Relaxed surfaces of TaPdNi2 (P21/m)

Miller indices refer to the conventional cell with roughly a = 4.7 Å, b = 5.3 Å, c = 12.9 Å, beta = 91.7°. A slab's termination, or an adsorbate's site, needn't be the most stable one. Unless it was free, the lattice is the bulk crystal's, which may come from another functional.

A (001) slab (12 Ni, 6 Pd and 6 Ta atoms), relaxed in RPBE:
24
Lattice="4.7361 0 0 0 5.3621 0 0 0 25.6267" pbc="T T F"
Pd 0.781 4.022 7.285
Pd 3.142 2.684 7.47
Pd 3.142 5.359 7.47
Ta 0.778 1.341 7.721
Ta 2.23 4.022 9.626
Ni 2.234 1.341 9.706
Ni 4.664 2.684 9.71
Ni 4.664 5.36 9.71
Ta 3.805 1.341 11.796
Ni 1.43 2.687 11.771
Ni 3.755 4.022 11.757
Ni 1.43 5.356 11.771
Ta 0.542 4.022 13.83
Ni 2.918 0.006 13.855
Ni 0.592 1.341 13.87
Ni 2.918 2.675 13.855
Ni 4.42 0.003 15.917
Ni 4.42 2.678 15.917
Ni 2.114 4.022 15.921
Ta 2.117 1.341 16
Ta 3.57 4.022 17.905
Pd 1.206 0.003 18.157
Pd 1.206 2.678 18.157
Pd 3.567 1.341 18.342

A (001) slab with C added as an adsorbate (1 C, 24 Ni, 12 Pd and 12 Ta atoms), relaxed in RPBE with the first 24 atoms held:
49
Lattice="4.7361 5.3621 0 -4.7361 5.3621 0 0 0 25.6267" pbc="T T F"
Pd 0.781 4.022 6.035
Pd 0.781 9.384 6.035
Pd -1.594 2.684 6.22
Pd -1.594 5.359 6.22
Pd 3.142 5.359 6.22
Pd -1.594 8.046 6.22
Ta 0.778 1.341 6.471
Ta 0.778 6.703 6.471
Ta -2.506 4.022 8.376
Ta 2.23 4.022 8.376
Ni -0.072 2.684 8.46
Ni -0.072 5.36 8.46
Ni 4.664 5.36 8.46
Ni -2.502 6.703 8.456
Ni 2.234 6.703 8.456
Ni -0.072 8.046 8.46
Ta -0.931 1.341 10.546
Ni 1.43 2.687 10.521
Ni -0.981 4.022 10.507
Ni -3.306 5.356 10.521
Ni 1.43 5.356 10.521
Ta -0.931 6.703 10.546
Ni 1.43 8.049 10.521
Ni -0.981 9.384 10.507
Ni 0.598 1.35 12.614
Ni -1.816 2.673 12.614
Ta 0.554 4.022 12.591
Ni -1.816 5.37 12.614
Ni 2.912 5.36 12.61
Ni 0.598 6.693 12.614
Ni -1.824 8.045 12.61
Ta 0.542 9.384 12.566
Ni 4.439 5.412 14.62
Ni -0.297 7.993 14.62
Ni -0.309 2.682 14.686
Ni -2.659 4.022 14.677
Ni 2.101 4.022 14.715
Ni -0.309 5.361 14.686
Ta -2.627 6.714 14.743
Ta 2.109 6.692 14.743
Ta -1.191 4.022 16.646
Ta -0.972 9.384 16.669
Pd -3.479 5.387 16.945
Pd 1.257 8.018 16.945
Pd -1.145 1.335 17.023
Pd 1.155 2.692 17.044
Pd 1.155 5.352 17.044
Pd -1.145 6.709 17.023
C 2.243 4.022 18.018

A (001) slab with C added as an adsorbate (1 C, 24 Ni, 12 Pd and 12 Ta atoms), relaxed in RPBE with the first 24 atoms held:
49
Lattice="4.7361 5.3621 0 -4.7361 5.3621 0 0 0 25.6267" pbc="T T F"
Pd 0.781 4.022 6.035
Pd 0.781 9.384 6.035
Pd -1.594 2.684 6.22
Pd -1.594 5.359 6.22
Pd 3.142 5.359 6.22
Pd -1.594 8.046 6.22
Ta 0.778 1.341 6.471
Ta 0.778 6.703 6.471
Ta -2.506 4.022 8.376
Ta 2.23 4.022 8.376
Ni -0.072 2.684 8.46
Ni -0.072 5.36 8.46
Ni 4.664 5.36 8.46
Ni -2.502 6.703 8.456
Ni 2.234 6.703 8.456
Ni -0.072 8.046 8.46
Ta -0.931 1.341 10.546
Ni 1.43 2.687 10.521
Ni -0.981 4.022 10.507
Ni -3.306 5.356 10.521
Ni 1.43 5.356 10.521
Ta -0.931 6.703 10.546
Ni 1.43 8.049 10.521
Ni -0.981 9.384 10.507
Ni 0.598 1.354 12.621
Ni -1.81 2.679 12.607
Ta 0.548 4.02 12.59
Ni -1.816 5.365 12.614
Ni 2.922 5.361 12.603
Ni 0.588 6.697 12.622
Ni -1.818 8.039 12.61
Ta 0.545 9.381 12.581
Ni 4.477 5.394 14.617
Ni -0.281 2.678 14.692
Ni -2.643 4.017 14.681
Ni 2.101 4.012 14.671
Ni -0.323 5.374 14.694
Ta -2.605 6.701 14.749
Ta 2.118 6.692 14.728
Ni -0.299 8.05 14.656
Ta -1.145 4.012 16.679
Ta -1.114 9.434 16.74
Pd -3.503 5.336 16.908
Pd 1.245 5.33 16.892
Pd 1.242 8.022 16.902
Pd -1.152 1.335 17.025
Pd 1.162 2.642 17.043
Pd -1.089 6.613 17.187
C -1.917 8.174 18.105

A (001) slab with C added as an adsorbate (1 C, 24 Ni, 12 Pd and 12 Ta atoms), relaxed in RPBE with the first 24 atoms held:
49
Lattice="4.7361 5.3621 0 -4.7361 5.3621 0 0 0 25.6267" pbc="T T F"
Pd 0.781 4.022 6.035
Pd 0.781 9.384 6.035
Pd -1.594 2.684 6.22
Pd -1.594 5.359 6.22
Pd 3.142 5.359 6.22
Pd -1.594 8.046 6.22
Ta 0.778 1.341 6.471
Ta 0.778 6.703 6.471
Ta -2.506 4.022 8.376
Ta 2.23 4.022 8.376
Ni -0.072 2.684 8.46
Ni -0.072 5.36 8.46
Ni 4.664 5.36 8.46
Ni -2.502 6.703 8.456
Ni 2.234 6.703 8.456
Ni -0.072 8.046 8.46
Ta -0.931 1.341 10.546
Ni 1.43 2.687 10.521
Ni -0.981 4.022 10.507
Ni -3.306 5.356 10.521
Ni 1.43 5.356 10.521
Ta -0.931 6.703 10.546
Ni 1.43 8.049 10.521
Ni -0.981 9.384 10.507
Ni 0.582 1.341 12.627
Ni -1.814 2.675 12.615
Ta 0.538 4.021 12.574
Ni -1.823 5.366 12.604
Ni 2.922 5.368 12.615
Ni 0.606 6.703 12.631
Ni -1.823 8.039 12.604
Ta 0.538 9.385 12.574
Ni -0.3 2.676 14.694
Ni -2.637 4.023 14.658
Ni 2.1 4.02 14.658
Ni -0.32 5.359 14.666
Ni 4.436 5.367 14.694
Ta -2.599 6.703 14.719
Ni -0.32 8.046 14.666
Ta 2.121 6.703 14.755
Ta -1.223 4.033 16.642
Ta 3.514 4.01 16.642
Pd 1.19 5.362 16.892
Pd 1.19 8.043 16.892
Pd 1.142 2.687 16.993
Pd -3.594 5.357 16.993
Pd -1.17 6.703 17.083
Pd 3.514 6.703 17.499
C 0.567 1.341 18.297

A (001) slab with O added as an adsorbate (24 Ni, 1 O, 12 Pd and 12 Ta atoms), relaxed in RPBE with the first 24 atoms held:
49
Lattice="4.7361 5.3621 0 -4.7361 5.3621 0 0 0 25.6267" pbc="T T F"
Pd 0.781 4.022 6.035
Pd 0.781 9.384 6.035
Pd -1.594 2.684 6.22
Pd -1.594 5.359 6.22
Pd 3.142 5.359 6.22
Pd -1.594 8.046 6.22
Ta 0.778 1.341 6.471
Ta 0.778 6.703 6.471
Ta -2.506 4.022 8.376
Ta 2.23 4.022 8.376
Ni -0.072 2.684 8.46
Ni -0.072 5.36 8.46
Ni 4.664 5.36 8.46
Ni -2.502 6.703 8.456
Ni 2.234 6.703 8.456
Ni -0.072 8.046 8.46
Ta -0.931 1.341 10.546
Ni 1.43 2.687 10.521
Ni -0.981 4.022 10.507
Ni -3.306 5.356 10.521
Ni 1.43 5.356 10.521
Ta -0.931 6.703 10.546
Ni 1.43 8.049 10.521
Ni -0.981 9.384 10.507
Ni 0.578 1.34 12.622
Ni -1.811 2.683 12.597
Ta 0.572 4.022 12.602
Ni -1.811 5.362 12.597
Ni 2.93 5.355 12.61
Ni 0.579 6.704 12.621
Ni -1.806 8.052 12.61
Ta 0.535 9.384 12.605
Ni -0.297 2.682 14.663
Ni -2.605 4.024 14.664
Ni 2.074 4.023 14.68
Ni -0.298 5.364 14.662
Ni 4.452 5.353 14.673
Ta -2.604 6.713 14.714
Ta 2.132 6.696 14.713
Ni -0.284 8.054 14.672
Ta -1.123 4.024 16.645
Pd 1.247 2.678 16.902
Pd -3.479 5.368 16.857
Pd 1.247 5.371 16.901
Pd 1.256 8.043 16.855
Pd -1.127 1.376 17.004
Pd -1.127 6.673 17.005
Ta -1.141 9.387 17.128
O -0.731 9.384 18.832

A (001) slab (24 Ni, 12 Pd and 12 Ta atoms), relaxed in RPBE with the first 24 atoms held:
48
Lattice="4.7361 5.3621 0 -4.7361 5.3621 0 0 0 25.6267" pbc="T T F"
Pd 0.781 4.022 6.035
Pd 0.781 9.384 6.035
Pd -1.594 2.684 6.22
Pd -1.594 5.359 6.22
Pd 3.142 5.359 6.22
Pd -1.594 8.046 6.22
Ta 0.778 1.341 6.471
Ta 0.778 6.703 6.471
Ta -2.506 4.022 8.376
Ta 2.23 4.022 8.376
Ni -0.072 2.684 8.46
Ni -0.072 5.36 8.46
Ni 4.664 5.36 8.46
Ni -2.502 6.703 8.456
Ni 2.234 6.703 8.456
Ni -0.072 8.046 8.46
Ta -0.931 1.341 10.546
Ni 1.43 2.687 10.521
Ni -0.981 4.022 10.507
Ni -3.306 5.356 10.521
Ni 1.43 5.356 10.521
Ta -0.931 6.703 10.546
Ni 1.43 8.049 10.521
Ni -0.981 9.384 10.507
Ni 0.595 1.34 12.617
Ni -1.816 2.675 12.606
Ta 0.545 4.022 12.58
Ni -1.816 5.368 12.606
Ni 2.92 5.368 12.606
Ni 0.595 6.703 12.617
Ni -1.816 8.037 12.606
Ta 0.544 9.384 12.58
Ni -0.311 2.678 14.666
Ni -2.619 4.022 14.671
Ni 2.117 4.022 14.672
Ni -0.311 5.366 14.666
Ni 4.425 5.365 14.667
Ta -2.614 6.703 14.749
Ta 2.122 6.702 14.749
Ni -0.311 8.04 14.667
Ta -1.158 4.022 16.655
Ta -1.158 9.384 16.655
Pd 1.216 2.678 16.908
Pd -3.52 5.365 16.908
Pd 1.216 5.365 16.908
Pd 1.216 8.04 16.908
Pd -1.159 1.341 17.089
Pd -1.159 6.703 17.089
